Relaxed structures: CrPt2Al4

In CrPt2Al4, every Cr atom was replaced by V, Mo or W. Each began in the structure of CrPt2Al4, and the atoms and the lattice relaxed within its symmetry.

CrPt2Al4 (R-3m), spin-polarized, relaxed in PBEsol:
{"group": "R-3m", "cell": {"a": 4.237, "c": 20.41}, "sites": [["Al", "6c", 0, 0, 0.1299], ["Al", "6c", 0, 0, 0.3839], ["Cr", "3a", 0, 0, 0], ["Pt", "6c", 0, 0, 0.2539]]}

CrPt2Al4 (R-3m), spin-polarized, relaxed in HSE06:
{"group": "R-3m", "cell": {"a": 4.257, "c": 20.535}, "sites": [["Al", "6c", 0, 0, 0.1308], ["Al", "6c", 0, 0, 0.3853], ["Cr", "3a", 0, 0, 0], ["Pt", "6c", 0, 0, 0.254]]}

VPt2Al4 (R-3m), spin-polarized, not the ground state, relaxed in HSE06:
{"group": "R-3m", "cell": {"a": 4.273, "c": 20.543}, "sites": [["Al", "6c", 0, 0, 0.1302], ["Al", "6c", 0, 0, 0.3855], ["Pt", "6c", 0, 0, 0.2533], ["V", "3a", 0, 0, 0]]}

MoPt2Al4 (R-3m), relaxed in PBEsol:
{"group": "R-3m", "cell": {"a": 4.266, "c": 20.615}, "sites": [["Al", "6c", 0, 0, 0.1291], ["Al", "6c", 0, 0, 0.3836], ["Mo", "3a", 0, 0, 0], ["Pt", "6c", 0, 0, 0.2505]]}

MoPt2Al4 (R-3m), relaxed in HSE06:
{"group": "R-3m", "cell": {"a": 4.26, "c": 20.731}, "sites": [["Al", "6c", 0, 0, 0.1289], ["Al", "6c", 0, 0, 0.3836], ["Mo", "3a", 0, 0, 0], ["Pt", "6c", 0, 0, 0.2497]]}

WPt2Al4 (R-3m), relaxed in PBEsol:
{"group": "R-3m", "cell": {"a": 4.276, "c": 20.604}, "sites": [["Al", "6c", 0, 0, 0.1294], ["Al", "6c", 0, 0, 0.3841], ["Pt", "6c", 0, 0, 0.2506], ["W", "3a", 0, 0, 0]]}

WPt2Al4 (R-3m), relaxed in HSE06:
{"group": "R-3m", "cell": {"a": 4.271, "c": 20.698}, "sites": [["Al", "6c", 0, 0, 0.1292], ["Al", "6c", 0, 0, 0.3843], ["Pt", "6c", 0, 0, 0.2499], ["W", "3a", 0, 0, 0]]}

MoPt2Al4 (R-3m), held on the lattice of CrPt2Al4, relaxed in r2SCAN:
{"group": "R-3m", "cell": {"a": 4.254, "c": 20.518}, "sites": [["Al", "6c", 0, 0, 0.129], ["Al", "6c", 0, 0, 0.3836], ["Mo", "3a", 0, 0, 0], ["Pt", "6c", 0, 0, 0.2498]]}

MoPt2Al4 (R-3m), held on the lattice of CrPt2Al4, relaxed in PBEsol:
{"group": "R-3m", "cell": {"a": 4.237, "c": 20.41}, "sites": [["Al", "6c", 0, 0, 0.1292], ["Al", "6c", 0, 0, 0.3841], ["Mo", "3a", 0, 0, 0], ["Pt", "6c", 0, 0, 0.2506]]}

MoPt2Al4 (R-3m), held on the lattice of CrPt2Al4, relaxed in HSE06:
{"group": "R-3m", "cell": {"a": 4.257, "c": 20.534}, "sites": [["Al", "6c", 0, 0, 0.1288], ["Al", "6c", 0, 0, 0.3837], ["Mo", "3a", 0, 0, 0], ["Pt", "6c", 0, 0, 0.2499]]}
